Relaxed structures: I4/mmm Cs2HgO2(110) on F-43m GaAs(110)

2 cells of Cs2HgO2(110) on 4 of GaAs(110), with [1-11] along [1-10]; the film is strained by +4.1% and −3.5% in the plane and −1.1% along its normal. The learned potential PET-MAD placed the film on the substrate, for up to three pairs of terminations. DFT then relaxed up to 6 Å on each side of the interface, with the rest of the substrate held and the rest of the film rigid, and the same atoms of each slab alone.

The strained slab of I4/mmm Cs2HgO2(110) alone (24 Cs, 12 Hg and 24 O atoms), relaxed in r2SCAN+rVV10:
60
Lattice="-7.9899 0 0 -3.9949 -11.2994 0 0 0 28.8" pbc="T T F"
Cs -6.015 -8.836 6.774
Cs -9.285 -6.905 6.777
Cs -8.012 -3.186 6.774
Cs -3.293 -1.256 6.777
Hg -10.648 -10.697 6.917
O -8.828 -9.936 6.917
O -6.477 -5.808 6.914
Hg -4.656 -5.047 6.917
O -2.836 -4.287 6.917
O -0.484 -0.158 6.914
O -5.483 -8.602 9.77
Hg -3.653 -7.87 9.771
O -9.813 -7.139 9.774
O -7.481 -2.952 9.77
Hg -5.651 -2.22 9.771
O -3.82 -1.489 9.774
Cs -8.304 -9.767 9.867
Cs -6.99 -5.973 9.867
Cs -2.312 -4.118 9.867
Cs -0.998 -0.324 9.867
O -4.553 -11.182 12.873
Hg -10.639 -10.691 12.876
O -8.731 -10.221 12.875
Cs -5.994 -8.73 12.876
Cs -9.29 -7.019 12.875
O -6.551 -5.532 12.873
Hg -4.647 -5.042 12.876
O -2.739 -4.572 12.875
Cs -7.992 -3.08 12.876
Cs -3.297 -1.37 12.875
Cs -8.291 -9.844 15.922
O -5.552 -8.357 15.92
Hg -3.648 -7.867 15.923
O -9.73 -7.396 15.922
Cs -6.993 -5.905 15.923
Cs -2.299 -4.195 15.922
O -7.55 -2.708 15.92
Hg -5.645 -2.217 15.923
O -3.737 -1.747 15.922
Cs -1.001 -0.255 15.923
Cs -5.994 -8.794 18.942
Cs -9.3 -6.944 18.942
Cs -7.991 -3.144 18.942
Cs -3.308 -1.294 18.942
Hg -10.646 -10.692 19.041
O -8.814 -9.959 19.04
O -6.486 -5.777 19.046
Hg -4.654 -5.042 19.041
O -2.822 -4.309 19.04
O -0.493 -0.128 19.046
O -5.479 -8.641 21.915
Hg -3.66 -7.873 21.919
O -9.831 -7.109 21.905
O -7.476 -2.992 21.915
Hg -5.657 -2.223 21.919
O -3.839 -1.46 21.905
Cs -8.288 -9.729 22.055
Cs -7.009 -6.012 22.058
Cs -2.296 -4.079 22.055
Cs -1.016 -0.362 22.058
